Relaxed structures from a DFT study of Co on W's site beside an adatom of H in free-standing monolayer 2H-WS2

They can include metastable forms and reference structures, such as a clean host or a free molecule. Learned potentials proposed many of the starting structures, and made any amorphous part.

A slab (CoHS72W35, charge -1, net moment 1 μB), relaxed in HSE06:
109
Lattice="18.9535 0 0 -9.4768 16.4142 0 0 0 19" pbc="T T F"
S 15.779 1.831 7.733
S -0.008 1.938 7.714
S -1.594 4.63 7.73
S 4.721 15.488 7.746
S 6.3 1.805 7.824
S 9.461 1.817 7.788
S 12.621 1.82 7.762
S 4.734 4.537 7.804
S 7.887 4.548 7.796
S 1.59 4.592 7.767
S 11.045 4.557 7.778
S 14.204 4.574 7.756
S -3.167 7.326 7.769
S 0.002 7.326 7.767
S 3.165 7.303 7.783
S 6.316 7.286 7.794
S 9.474 7.291 7.795
S 12.63 7.302 7.785
S -4.743 10.049 7.806
S 1.58 10.042 7.781
S 4.745 10.03 7.787
S 7.906 10.023 7.81
S 11.068 10.027 7.824
S -1.586 10.052 7.789
S -3.186 12.781 7.838
S -0.011 12.773 7.792
S 3.161 12.764 7.78
S 6.336 12.754 7.778
S -1.599 15.497 7.812
S 1.568 15.498 7.778
S 7.908 15.487 7.775
S 3.15 1.758 7.858
S 9.534 12.741 7.854
S -6.347 12.795 7.882
S -4.786 15.492 7.882
S -8.138 15.617 8.253
Co 18.524 0.348 9.147
W 11.053 2.731 9.332
W 14.211 2.741 9.302
W -1.592 2.811 9.27
W 1.592 2.789 9.331
W -3.167 5.495 9.314
W -0.009 5.5 9.316
W 3.156 5.484 9.345
W 9.473 5.463 9.346
W 12.634 5.468 9.329
W -4.738 8.21 9.345
W -1.58 8.221 9.333
W 1.581 8.219 9.336
W 4.737 8.209 9.347
W 0.003 10.948 9.346
W 3.162 10.943 9.34
W 1.581 13.678 9.339
W 4.746 13.683 9.328
W 0.002 16.411 9.349
W 3.161 16.41 9.321
W 6.3 16.398 9.284
W 4.73 2.729 9.384
W 7.894 2.729 9.36
W 6.311 5.464 9.354
W 7.893 8.192 9.355
W 11.057 8.191 9.359
W -6.302 10.929 9.394
W -3.156 10.939 9.369
W 6.311 10.942 9.353
W 9.482 10.912 9.39
W 7.927 13.596 9.357
W -4.742 13.67 9.435
W -1.575 13.676 9.371
W -3.154 16.405 9.395
W 11.047 13.589 9.517
W -6.279 16.398 9.509
S 8.006 15.555 10.744
S -0.022 1.833 10.773
S 15.806 1.828 10.834
S 6.326 1.83 10.936
S 9.488 1.822 10.904
S 12.649 1.824 10.873
S -1.59 4.585 10.869
S 1.558 4.596 10.892
S 4.729 4.571 10.917
S 7.897 4.556 10.91
S 11.062 4.55 10.892
S 14.22 4.554 10.872
S -3.155 7.296 10.89
S -0.003 7.307 10.887
S 3.153 7.306 10.901
S 6.309 7.288 10.909
S 9.473 7.277 10.911
S 12.644 7.275 10.902
S -4.719 10.003 10.929
S -1.566 10.026 10.908
S 1.584 10.035 10.899
S 4.733 10.032 10.906
S 7.875 10.003 10.921
S 11.065 9.989 10.938
S -3.13 12.747 10.946
S 0.018 12.764 10.911
S 3.169 12.773 10.89
S 6.308 12.772 10.911
S -1.551 15.498 10.928
S 1.596 15.503 10.894
S 4.757 15.51 10.877
S 3.129 1.867 10.956
S -6.274 12.683 11.016
S 9.429 12.691 10.986
S -4.661 15.487 11.012
H -8.791 16.018 11.121
S -7.648 15.317 11.286

A slab (CoHS72W35, charge -1, net moment 3 μB), relaxed in HSE06:
109
Lattice="18.9535 0 0 -9.4768 16.4142 0 0 0 19" pbc="T T F"
S 3.192 1.842 7.348
S 0.019 1.87 7.346
S 1.59 4.6 7.349
S -7.852 15.495 7.346
S -4.697 15.49 7.348
S 6.341 1.826 7.371
S 9.49 1.822 7.392
S 12.64 1.813 7.416
S 15.788 1.776 7.437
S 14.216 4.547 7.403
S -1.583 4.57 7.376
S 4.752 4.578 7.371
S 7.908 4.566 7.386
S 11.063 4.557 7.399
S -3.162 7.295 7.39
S -0.001 7.308 7.381
S 3.163 7.311 7.382
S 6.323 7.307 7.393
S 9.478 7.301 7.399
S 12.635 7.295 7.397
S -4.742 10.03 7.391
S -1.58 10.031 7.388
S 1.579 10.037 7.394
S 4.735 10.037 7.406
S 7.891 10.039 7.417
S 11.047 10.037 7.405
S -6.318 12.761 7.381
S -3.15 12.759 7.381
S 0.005 12.763 7.394
S 3.16 12.766 7.422
S 6.309 12.772 7.448
S 9.433 12.78 7.437
S -1.564 15.497 7.382
S 1.582 15.495 7.407
S 4.734 15.488 7.447
S 7.96 15.545 7.684
Co 0.372 0.204 8.788
W 3.223 0.007 8.893
W 4.756 2.746 8.918
W 7.906 2.738 8.94
W -1.591 2.759 8.933
W 1.617 2.784 8.894
W -3.154 5.474 8.949
W 0.008 5.48 8.929
W 3.162 5.484 8.93
W 6.324 5.477 8.94
W -1.581 8.209 8.944
W 1.578 8.21 8.944
W -3.159 10.941 8.945
W -4.728 13.682 8.93
W -1.578 13.675 8.944
W 11.057 13.657 8.938
W -3.147 16.41 8.93
W 11.057 2.735 8.96
W 14.214 2.732 8.975
W 9.481 5.473 8.951
W 12.639 5.472 8.956
W -4.737 8.208 8.951
W 4.735 8.206 8.952
W 7.898 8.207 8.961
W 11.059 8.208 8.956
W -6.314 10.947 8.951
W -0.005 10.94 8.951
W 3.148 10.935 8.967
W 6.3 10.929 8.983
W 9.474 10.942 8.977
W 1.568 13.672 8.968
W 4.716 13.665 9.007
W -0.003 16.412 8.952
W 3.137 16.406 8.984
W 7.859 13.618 9.054
W 6.242 16.399 9.052
S 0.02 1.75 10.367
S -7.947 15.565 10.371
S 3.174 1.831 10.457
S 6.32 1.825 10.486
S 9.47 1.825 10.509
S 12.624 1.831 10.531
S 15.809 1.854 10.537
S -1.56 4.566 10.498
S 1.586 4.562 10.487
S 4.741 4.56 10.486
S 7.897 4.559 10.501
S 11.057 4.563 10.513
S 14.22 4.569 10.516
S -3.155 7.296 10.506
S 0 7.293 10.497
S 3.154 7.29 10.502
S 6.315 7.288 10.509
S 9.48 7.293 10.513
S 12.64 7.297 10.512
S -4.736 10.034 10.508
S -1.585 10.028 10.506
S 1.565 10.02 10.514
S 4.718 10.008 10.527
S 7.896 10.016 10.531
S 11.068 10.028 10.517
S 3.124 12.746 10.54
S -6.307 12.783 10.499
S -3.162 12.768 10.498
S -0.017 12.759 10.514
S 9.511 12.756 10.545
S -4.732 15.507 10.487
S -1.587 15.5 10.502
S 1.548 15.496 10.527
S 6.267 12.706 10.579
S 4.658 15.485 10.58
S 7.802 15.445 10.705
H 6.97 14.963 11.654

A slab (CoHS72W35, charge -1, net moment 3 μB), relaxed in HSE06:
109
Lattice="18.9535 0 0 -9.4768 16.4142 0 0 0 19" pbc="T T F"
S 0.02 1.952 7.739
S 7.797 15.418 7.735
S 6.315 1.819 7.835
S 9.472 1.822 7.806
S 12.635 1.82 7.782
S 15.822 1.808 7.778
S -1.579 4.622 7.77
S 1.602 4.588 7.806
S 4.743 4.555 7.825
S 7.898 4.557 7.815
S 11.056 4.56 7.799
S 14.219 4.562 7.783
S -3.163 7.318 7.797
S 0.004 7.32 7.797
S 3.164 7.304 7.809
S 6.321 7.293 7.817
S 9.479 7.296 7.815
S 12.635 7.3 7.806
S -4.746 10.046 7.822
S -1.589 10.046 7.81
S 1.572 10.035 7.806
S 4.733 10.022 7.809
S 7.903 10.028 7.825
S 11.059 10.035 7.835
S 6.305 12.732 7.805
S -3.182 12.78 7.843
S -0.018 12.767 7.809
S 3.14 12.751 7.797
S -1.596 15.5 7.822
S 1.557 15.494 7.796
S 4.685 15.47 7.768
S 3.177 1.792 7.862
S -6.338 12.791 7.876
S 9.513 12.766 7.861
S -4.769 15.507 7.876
S -7.993 15.558 8.082
Co 18.674 0.162 9.174
W 14.229 2.728 9.327
W -1.54 2.801 9.31
W -3.161 5.487 9.343
W 4.715 13.664 9.35
W 6.281 16.347 9.309
W 3.145 16.408 9.342
W 9.474 -0.002 9.365
W 4.747 2.743 9.4
W 7.906 2.736 9.376
W 11.065 2.731 9.352
W 1.616 2.775 9.369
W 0 5.499 9.351
W 3.165 5.492 9.374
W 6.323 5.472 9.376
W 9.482 5.468 9.366
W 12.644 5.466 9.352
W -4.739 8.21 9.366
W -1.58 8.219 9.36
W 1.579 8.217 9.365
W 4.736 8.208 9.372
W 7.899 8.201 9.376
W 11.06 8.199 9.376
W -6.312 10.936 9.4
W -3.16 10.944 9.383
W -0.006 10.946 9.368
W 3.151 10.938 9.364
W 6.303 10.927 9.374
W 9.475 10.931 9.399
W 7.883 13.626 9.367
W -4.74 13.68 9.429
W -1.581 13.679 9.383
W 1.569 13.673 9.36
W -3.15 16.412 9.4
W 3.2 0.02 9.486
W 11.057 13.633 9.486
S 15.836 1.799 10.846
S 7.871 15.488 10.847
S 6.339 1.834 10.949
S 9.495 1.824 10.921
S 12.658 1.821 10.896
S 0.001 1.858 10.854
S 14.228 4.542 10.897
S -1.582 4.584 10.901
S 1.577 4.594 10.924
S 4.744 4.579 10.94
S 7.908 4.561 10.93
S 11.07 4.551 10.912
S -3.157 7.295 10.914
S -0.002 7.308 10.919
S 3.156 7.308 10.931
S 6.318 7.295 10.932
S 9.481 7.284 10.93
S 12.645 7.279 10.922
S -4.728 10.014 10.942
S -1.576 10.029 10.93
S 1.574 10.034 10.925
S 4.725 10.027 10.931
S 7.883 10.015 10.94
S 11.058 10.007 10.949
S 0.004 12.765 10.93
S 3.147 12.763 10.918
S 6.287 12.752 10.923
S -1.559 15.502 10.941
S 1.581 15.5 10.914
S 4.717 15.492 10.9
S 3.164 1.873 10.975
S -6.287 12.711 10.999
S 9.436 12.737 10.974
S -3.141 12.756 10.955
S -4.673 15.503 11
H -8.8 16.034 11.183
S -7.638 15.352 11.265

A slab (CoHS72W35, charge -1, net moment 5 μB), relaxed in HSE06:
109
Lattice="18.9535 0 0 -9.4768 16.4142 0 0 0 19" pbc="T T F"
S -0.008 1.919 7.34
S -7.818 15.448 7.34
S 3.175 1.833 7.36
S 6.333 1.826 7.373
S 9.486 1.825 7.388
S 12.642 1.819 7.409
S 15.8 1.797 7.434
S -1.589 4.591 7.383
S 1.588 4.595 7.365
S 4.748 4.571 7.373
S 7.906 4.564 7.384
S 11.062 4.559 7.395
S 14.216 4.555 7.4
S -3.16 7.302 7.39
S 0 7.311 7.38
S 3.162 7.309 7.379
S 6.324 7.303 7.388
S 9.48 7.3 7.395
S 12.637 7.296 7.396
S -4.733 10.026 7.39
S -1.576 10.033 7.386
S 1.58 10.036 7.388
S 4.736 10.032 7.397
S 7.897 10.038 7.409
S 11.053 10.034 7.4
S -6.295 12.743 7.384
S -3.145 12.758 7.38
S 0.005 12.764 7.388
S 3.156 12.765 7.408
S 6.3 12.759 7.418
S 9.456 12.784 7.433
S -4.703 15.492 7.365
S -1.566 15.498 7.379
S 1.579 15.499 7.397
S 4.722 15.49 7.417
S 7.925 15.519 7.595
Co 0.196 0.109 8.843
W 3.204 0.005 8.912
W 9.475 -0.001 8.947
W 4.748 2.741 8.924
W 7.903 2.738 8.939
W -1.566 2.779 8.941
W 1.607 2.771 8.912
W 0.004 5.492 8.936
W 3.164 5.486 8.931
W 6.322 5.474 8.939
W 9.48 5.473 8.948
W -1.577 8.214 8.945
W 1.58 8.213 8.942
W 4.737 8.205 8.947
W -3.152 10.941 8.945
W 0 10.942 8.947
W -7.855 13.668 8.941
W -4.718 13.671 8.936
W -1.574 13.676 8.942
W -3.143 16.411 8.931
W 11.056 2.736 8.955
W 14.217 2.74 8.968
W -3.16 5.486 8.952
W 12.638 5.473 8.954
W -4.735 8.209 8.951
W 7.898 8.206 8.954
W 11.059 8.208 8.954
W -6.306 10.934 8.952
W 3.151 10.936 8.957
W 6.302 10.93 8.97
W 9.481 10.942 8.968
W 7.841 13.604 9.019
W 1.57 13.675 8.957
W 4.718 13.667 8.984
W 3.139 16.406 8.97
W 6.224 16.401 9.019
S 3.166 1.827 10.47
S 6.319 1.825 10.488
S 9.471 1.825 10.504
S 12.627 1.83 10.521
S 15.811 1.849 10.521
S 0.009 1.856 10.456
S -1.571 4.588 10.504
S 1.59 4.573 10.487
S 4.74 4.559 10.488
S 7.896 4.559 10.499
S 11.055 4.562 10.509
S 14.217 4.57 10.516
S -3.154 7.305 10.509
S 0.004 7.303 10.501
S 3.157 7.294 10.5
S 6.316 7.289 10.504
S 9.479 7.293 10.509
S 12.639 7.297 10.511
S -4.728 10.03 10.509
S -1.577 10.032 10.506
S 1.571 10.025 10.509
S 4.722 10.01 10.517
S 7.898 10.02 10.52
S 11.067 10.027 10.516
S 3.131 12.75 10.524
S -6.289 12.76 10.504
S -3.15 12.766 10.501
S -0.009 12.762 10.509
S 9.508 12.767 10.521
S -7.864 15.494 10.456
S -4.721 15.505 10.487
S -1.581 15.501 10.5
S 1.553 15.498 10.517
S 6.265 12.713 10.563
S 4.664 15.482 10.563
S 7.817 15.456 10.615
H 7.075 15.028 11.66

A slab (CoHS72W35, charge -1, net moment 1 μB), relaxed in HSE06:
109
Lattice="18.9535 0 0 -9.4768 16.4142 0 0 0 19" pbc="T T F"
S 3.167 1.829 7.333
S 1.573 4.582 7.345
S -7.797 15.446 7.303
S -4.674 15.476 7.332
S -0.023 1.825 7.361
S 6.33 1.822 7.36
S 9.479 1.823 7.388
S 12.62 1.816 7.42
S 15.739 1.798 7.436
S -1.602 4.556 7.371
S 4.738 4.57 7.365
S 7.896 4.566 7.382
S 11.048 4.561 7.396
S 14.199 4.558 7.406
S -3.164 7.291 7.386
S -0.004 7.297 7.38
S 3.159 7.305 7.381
S 6.316 7.307 7.391
S 9.468 7.305 7.396
S 12.627 7.299 7.393
S -4.734 10.02 7.383
S -1.571 10.024 7.382
S 1.589 10.036 7.393
S 4.742 10.047 7.411
S 7.887 10.048 7.419
S 11.041 10.039 7.399
S -6.293 12.737 7.363
S -3.133 12.748 7.369
S 0.019 12.761 7.391
S 3.18 12.78 7.431
S 9.43 12.794 7.442
S -1.552 15.493 7.373
S 1.593 15.498 7.406
S 6.332 12.805 7.466
S 4.77 15.514 7.467
S 8.109 15.648 7.808
Co 0.504 0.194 8.735
W 4.738 2.732 8.904
W 7.89 2.735 8.933
W 17.285 2.75 8.942
W 1.563 2.757 8.88
W -3.159 5.477 8.949
W -0.003 5.463 8.926
W 3.15 5.469 8.924
W 6.31 5.473 8.935
W 9.468 5.476 8.948
W -4.738 8.205 8.946
W -1.582 8.203 8.94
W 1.577 8.205 8.941
W -6.307 10.936 8.942
W -3.151 10.934 8.937
W 0.003 10.937 8.947
W -7.861 13.638 8.922
W -4.711 13.669 8.915
W -1.569 13.671 8.936
W -6.257 16.38 8.867
W -3.14 16.407 8.917
W 0 16.411 8.948
W 11.038 2.741 8.959
W 14.183 2.747 8.982
W 12.622 5.481 8.954
W 4.733 8.206 8.951
W 7.89 8.21 8.96
W 11.051 8.212 8.953
W 3.155 10.941 8.969
W 6.309 10.943 8.99
W 9.474 10.946 8.976
W 1.576 13.677 8.968
W 4.734 13.685 9.02
W 3.139 16.408 8.989
W 15.726 0.058 9.087
W 7.872 13.652 9.08
S -0.019 1.678 10.324
S 3.143 1.805 10.431
S -7.905 15.52 10.358
S 6.302 1.819 10.475
S 9.453 1.825 10.505
S 12.596 1.836 10.535
S 1.569 4.534 10.476
S 4.725 4.543 10.476
S -1.573 4.56 10.503
S 7.882 4.556 10.495
S 11.04 4.569 10.512
S 14.201 4.59 10.517
S -3.157 7.297 10.505
S -0.002 7.281 10.491
S 3.149 7.279 10.496
S 6.307 7.284 10.506
S 9.472 7.295 10.51
S 12.632 7.304 10.509
S -4.729 10.029 10.501
S -1.579 10.023 10.5
S 1.57 10.017 10.511
S 4.723 10.011 10.527
S 7.898 10.02 10.532
S 11.069 10.03 10.514
S -6.283 12.767 10.488
S -3.151 12.761 10.489
S -0.01 12.757 10.509
S 3.134 12.754 10.541
S 9.527 12.764 10.542
S -4.722 15.496 10.469
S -1.584 15.497 10.493
S 1.55 15.498 10.528
S 15.754 1.901 10.571
S 6.279 12.723 10.593
S 4.667 15.508 10.595
S 7.818 15.494 10.735
H 7.001 15.011 11.697

A slab (CoHS72W35, charge -2), relaxed in r2SCAN+rVV10:
109
Lattice="19.0199 0 0 -9.5099 16.4717 0 0 0 19" pbc="T T F"
S 3.175 1.832 7.315
S 6.349 1.823 7.347
S -0.022 1.901 7.312
S -1.603 4.602 7.342
S 1.585 4.629 7.317
S 4.755 4.585 7.347
S -6.325 12.781 7.343
S -7.873 15.501 7.313
S -4.708 15.529 7.317
S 9.516 1.824 7.376
S 12.675 1.816 7.406
S 15.813 1.795 7.421
S 7.926 4.575 7.368
S 11.094 4.57 7.383
S 14.259 4.569 7.39
S -3.173 7.327 7.37
S -0.001 7.342 7.36
S 3.174 7.344 7.362
S 6.338 7.328 7.376
S 9.505 7.321 7.383
S 12.678 7.318 7.38
S -4.751 10.059 7.37
S -1.576 10.07 7.368
S 1.597 10.082 7.377
S 4.762 10.086 7.394
S 7.911 10.067 7.407
S 11.087 10.062 7.391
S -3.151 12.798 7.36
S 0.02 12.812 7.377
S 3.2 12.828 7.419
S 9.462 12.795 7.422
S -1.562 15.547 7.362
S 1.607 15.551 7.394
S 6.372 12.851 7.453
S 4.806 15.562 7.453
S 8.199 15.714 7.831
Co 0.539 0.31 8.717
W 4.748 2.74 8.89
W 7.919 2.739 8.923
W 11.084 2.743 8.949
W 1.567 2.803 8.854
W 17.352 2.798 8.919
W -3.161 5.505 8.935
W 0.001 5.503 8.907
W 3.164 5.502 8.908
W 6.332 5.487 8.923
W 9.505 5.487 8.938
W 12.675 5.493 8.944
W -4.751 8.237 8.937
W -1.586 8.243 8.929
W 1.586 8.245 8.928
W 4.751 8.239 8.939
W 7.918 8.226 8.95
W 11.095 8.229 8.944
W -6.322 10.98 8.936
W -3.163 10.975 8.929
W 0.004 10.983 8.938
W 11.1 13.627 8.92
W -4.743 13.719 8.908
W -1.575 13.72 8.928
W -6.298 16.426 8.855
W -3.162 16.459 8.909
W 0.002 16.465 8.939
W 14.248 2.748 8.969
W 3.17 10.981 8.959
W 6.328 10.982 8.98
W 9.505 10.963 8.97
W 1.586 13.725 8.959
W 4.766 13.732 9.011
W 3.166 16.459 8.979
W 15.804 0.041 9.073
W 7.938 13.665 9.074
S -0.017 1.744 10.312
S -8.007 15.584 10.312
S 3.143 1.814 10.416
S 6.318 1.823 10.466
S 9.49 1.827 10.499
S 12.654 1.837 10.527
S -1.57 4.597 10.496
S 1.578 4.571 10.465
S 4.738 4.559 10.466
S 7.911 4.566 10.488
S 11.086 4.577 10.504
S 14.262 4.599 10.507
S -3.163 7.329 10.498
S 0.001 7.321 10.482
S 3.162 7.314 10.488
S 6.328 7.304 10.499
S 9.508 7.311 10.504
S 12.684 7.322 10.503
S 4.741 10.048 10.522
S 7.918 10.039 10.527
S -4.744 10.066 10.499
S -1.583 10.066 10.495
S 1.578 10.06 10.505
S 11.115 10.05 10.508
S -6.313 12.812 10.496
S -3.168 12.81 10.482
S -0.008 12.806 10.505
S 3.154 12.801 10.535
S -4.761 15.551 10.466
S -1.594 15.552 10.488
S 1.564 15.552 10.522
S 15.833 1.897 10.553
S 6.317 12.765 10.59
S 9.56 12.762 10.554
S 4.705 15.559 10.59
S 7.889 15.535 10.725
H 7.062 15.058 11.687

A slab (CoHS72W35, charge -2), relaxed in r2SCAN+rVV10:
109
Lattice="19.0199 0 0 -9.5099 16.4717 0 0 0 19" pbc="T T F"
S 12.666 1.826 7.749
S 15.84 1.836 7.721
S 0.017 1.897 7.732
S -1.588 4.629 7.723
S 14.261 4.589 7.749
S 4.707 15.532 7.722
S 7.875 15.508 7.732
S 3.201 1.783 7.844
S 6.338 1.815 7.817
S 9.498 1.825 7.779
S 1.602 4.595 7.755
S 4.757 4.566 7.8
S 7.921 4.571 7.788
S 11.089 4.579 7.77
S -3.175 7.347 7.765
S 0.001 7.341 7.765
S 3.173 7.325 7.777
S 6.341 7.32 7.787
S 9.511 7.326 7.788
S 12.678 7.333 7.779
S -4.762 10.09 7.801
S -1.597 10.083 7.782
S 1.577 10.07 7.772
S 4.753 10.061 7.777
S 7.934 10.068 7.8
S 11.107 10.075 7.817
S -3.204 12.83 7.832
S -0.021 12.812 7.782
S 3.153 12.8 7.765
S 6.331 12.787 7.755
S 9.566 12.807 7.844
S 1.56 15.548 7.764
S -1.61 15.55 7.8
S -6.372 12.859 7.874
S -4.812 15.56 7.874
S -8.205 15.718 8.275
Co 18.476 0.314 9.135
W 11.097 2.742 9.325
W 14.266 2.745 9.294
W -1.578 2.808 9.264
W 1.666 2.798 9.338
W -3.168 5.506 9.311
W -0.003 5.503 9.315
W 3.159 5.504 9.345
W 9.512 5.489 9.342
W 12.684 5.49 9.325
W -4.752 8.241 9.343
W -1.586 8.246 9.332
W 1.585 8.244 9.334
W 4.751 8.238 9.344
W -0.004 10.983 9.342
W 3.163 10.977 9.334
W 6.322 10.983 9.345
W 7.92 13.63 9.339
W 1.575 13.722 9.332
W 4.743 13.722 9.315
W 6.289 16.434 9.264
W -0.003 16.467 9.343
W 3.158 16.461 9.311
W 4.768 2.747 9.384
W 7.932 2.744 9.356
W 6.342 5.494 9.351
W 7.923 8.232 9.351
W 11.099 8.23 9.356
W -6.325 10.982 9.391
W -3.169 10.981 9.366
W 9.515 10.968 9.384
W -4.764 13.731 9.431
W -1.584 13.725 9.366
W -3.164 16.458 9.391
W 3.218 0.034 9.507
W 11.089 13.668 9.507
S 0.006 1.772 10.737
S 7.978 15.581 10.737
S 15.864 1.822 10.824
S 6.367 1.838 10.937
S 9.528 1.829 10.902
S 12.696 1.826 10.868
S -1.585 4.578 10.872
S 1.568 4.602 10.908
S 4.756 4.601 10.918
S 7.932 4.579 10.91
S 11.106 4.569 10.891
S 14.276 4.564 10.869
S -3.164 7.316 10.891
S -0.003 7.323 10.887
S 3.162 7.331 10.905
S 6.335 7.323 10.909
S 9.51 7.312 10.91
S 12.69 7.305 10.902
S -4.738 10.045 10.929
S 11.102 10.039 10.937
S -1.575 10.059 10.91
S 1.583 10.067 10.9
S 4.742 10.067 10.905
S 7.903 10.052 10.918
S -3.147 12.798 10.946
S 0.011 12.806 10.91
S 3.166 12.812 10.887
S 6.308 12.813 10.908
S -1.559 15.552 10.929
S 1.592 15.553 10.891
S 4.752 15.555 10.871
S 3.186 1.896 10.973
S -6.304 12.75 11.015
S 9.461 12.764 10.973
S -4.684 15.556 11.015
H -8.859 16.095 11.047
S -7.699 15.426 11.28

A slab (CoHS72W35, charge -2, net moment 2 μB), relaxed in r2SCAN+rVV10:
109
Lattice="19.0199 0 0 -9.5099 16.4717 0 0 0 19" pbc="T T F"
S 3.193 1.843 7.342
S 0.009 1.936 7.317
S 1.598 4.646 7.337
S 6.356 1.825 7.374
S 9.525 1.822 7.398
S 12.698 1.812 7.425
S -1.591 4.609 7.371
S 4.766 4.591 7.368
S 7.936 4.573 7.39
S 11.107 4.564 7.406
S 14.274 4.554 7.41
S -3.174 7.327 7.395
S 3.175 7.349 7.379
S 6.344 7.327 7.395
S 9.514 7.317 7.405
S 12.684 7.312 7.404
S -0.003 7.351 7.378
S -4.759 10.063 7.398
S -1.588 10.074 7.391
S 1.584 10.082 7.396
S 4.752 10.076 7.409
S 7.913 10.062 7.424
S 11.088 10.06 7.415
S -6.34 12.796 7.376
S -3.169 12.806 7.39
S 0.004 12.813 7.399
S 3.177 12.814 7.43
S 9.464 12.793 7.447
S -7.928 15.535 7.373
S -4.74 15.543 7.357
S -1.578 15.55 7.388
S 1.594 15.548 7.414
S 15.865 1.768 7.451
S 6.341 12.819 7.454
S 4.773 15.535 7.453
S 8.084 15.619 7.764
Co 0.431 0.362 8.78
W 7.93 2.739 8.947
W -1.576 2.796 8.934
W 1.615 2.827 8.883
W 4.76 2.75 8.918
W 0.008 5.519 8.93
W 3.173 5.515 8.929
W 6.342 5.489 8.944
W 1.583 8.248 8.948
W -4.76 13.726 8.941
W -6.316 16.468 8.898
W -3.173 16.463 8.938
W 11.101 2.735 8.971
W 14.28 2.734 8.987
W -3.161 5.499 8.958
W 9.516 5.483 8.96
W 12.69 5.482 8.967
W -4.752 8.236 8.962
W -1.586 8.247 8.952
W 4.751 8.237 8.957
W 7.923 8.224 8.97
W 11.101 8.224 8.968
W -6.332 10.985 8.964
W -3.172 10.98 8.956
W -0.007 10.984 8.96
W 3.16 10.974 8.976
W 6.317 10.967 8.994
W 9.503 10.96 8.991
W -1.587 13.724 8.955
W 1.575 13.719 8.978
W 4.742 13.708 9.021
W 11.091 13.653 8.951
W -0.004 16.465 8.962
W 3.161 16.454 8.995
W 7.898 13.632 9.075
W 6.285 16.435 9.066
S 0.034 1.814 10.385
S -8.05 15.604 10.352
S 3.166 1.838 10.457
S 6.329 1.828 10.494
S 9.503 1.825 10.521
S 12.68 1.83 10.544
S 15.891 1.849 10.544
S -1.56 4.599 10.511
S 1.595 4.599 10.49
S 4.75 4.572 10.491
S 7.921 4.567 10.511
S 11.099 4.57 10.526
S 14.279 4.578 10.531
S -3.163 7.327 10.521
S 0.002 7.33 10.507
S 3.164 7.321 10.51
S 6.333 7.305 10.519
S 9.513 7.307 10.526
S 12.689 7.313 10.527
S 4.733 10.041 10.541
S 7.916 10.035 10.546
S 11.111 10.047 10.533
S -4.751 10.067 10.524
S -1.59 10.069 10.521
S 1.569 10.06 10.526
S -6.33 12.82 10.527
S -3.179 12.816 10.511
S -0.018 12.807 10.529
S 1.558 15.549 10.541
S -4.779 15.564 10.496
S -1.602 15.555 10.514
S 6.291 12.741 10.605
S 3.138 12.79 10.555
S 9.546 12.764 10.569
S 4.689 15.534 10.6
S 7.868 15.488 10.719
H 7.036 15.021 11.683

A slab (CoHS72W35, charge -2, net moment 4 μB), relaxed in r2SCAN+rVV10:
109
Lattice="19.0199 0 0 -9.5099 16.4717 0 0 0 19" pbc="T T F"
S 3.169 1.829 7.383
S 6.348 1.825 7.403
S 9.518 1.827 7.426
S 12.686 1.824 7.449
S -0.017 1.923 7.352
S -1.599 4.597 7.421
S 1.583 4.614 7.389
S 4.756 4.584 7.403
S 7.929 4.577 7.421
S 11.099 4.573 7.437
S 14.265 4.569 7.445
S -3.172 7.325 7.433
S -0.003 7.338 7.419
S 3.17 7.336 7.416
S 6.342 7.328 7.426
S 9.511 7.324 7.437
S 12.681 7.32 7.44
S -4.751 10.06 7.433
S -1.582 10.067 7.427
S 1.588 10.074 7.427
S 4.756 10.074 7.436
S 7.923 10.072 7.449
S 11.091 10.068 7.445
S -6.328 12.788 7.42
S -3.156 12.798 7.419
S 0.009 12.808 7.427
S 3.178 12.815 7.448
S -7.853 15.494 7.352
S -4.722 15.534 7.388
S -1.571 15.548 7.416
S 1.594 15.552 7.436
S 15.844 1.802 7.47
S 6.344 12.823 7.465
S 9.483 12.817 7.469
S 4.768 15.552 7.465
S 7.985 15.591 7.623
Co 0.2 0.114 8.794
W 1.588 2.78 8.93
W -6.308 16.455 8.93
W 4.75 2.742 8.952
W 7.923 2.741 8.977
W 11.092 2.742 8.999
W 14.264 2.744 9.016
W -1.599 2.774 8.981
W -3.167 5.503 8.998
W 0.002 5.506 8.974
W 3.165 5.501 8.967
W 6.336 5.489 8.977
W 9.508 5.489 8.992
W 12.68 5.491 9.002
W -4.751 8.237 9
W -1.583 8.242 8.991
W 1.584 8.242 8.984
W 4.751 8.236 8.988
W 7.922 8.233 8.998
W 11.096 8.234 9.001
W -6.327 10.976 8.998
W -3.163 10.978 8.991
W 0.001 10.981 8.991
W 3.166 10.979 9
W 6.329 10.977 9.013
W 9.51 10.979 9.016
W -7.907 13.698 8.98
W -4.74 13.719 8.973
W -1.579 13.721 8.984
W 1.582 13.723 9
W 4.747 13.721 9.029
W -3.163 16.461 8.967
W -0.001 16.467 8.988
W 3.161 16.463 9.013
W 15.8 -0.001 9.069
W 7.901 13.682 9.069
S 0.007 1.799 10.457
S 3.153 1.82 10.488
S 6.326 1.826 10.525
S 9.497 1.827 10.549
S -1.572 4.59 10.55
S 1.586 4.573 10.525
S 4.745 4.564 10.525
S 7.915 4.568 10.542
S 0.004 7.324 10.547
S 3.165 7.315 10.543
S 6.332 7.31 10.549
S -6.321 12.814 10.55
S -3.164 12.812 10.547
S -7.948 15.577 10.455
S -4.756 15.557 10.525
S -1.592 15.554 10.543
S 12.668 1.832 10.571
S 15.862 1.86 10.58
S 11.089 4.574 10.558
S 14.267 4.585 10.566
S -3.163 7.328 10.561
S 9.507 7.315 10.558
S 12.682 7.321 10.562
S -4.745 10.067 10.561
S -1.581 10.067 10.556
S 1.58 10.061 10.556
S 4.743 10.05 10.563
S 7.921 10.054 10.57
S 11.105 10.061 10.566
S -0.006 12.808 10.556
S 3.151 12.8 10.573
S 6.308 12.77 10.604
S 9.543 12.805 10.58
S 4.704 15.548 10.604
S 1.566 15.552 10.563
S 7.861 15.518 10.736
H 6.984 15.011 11.648
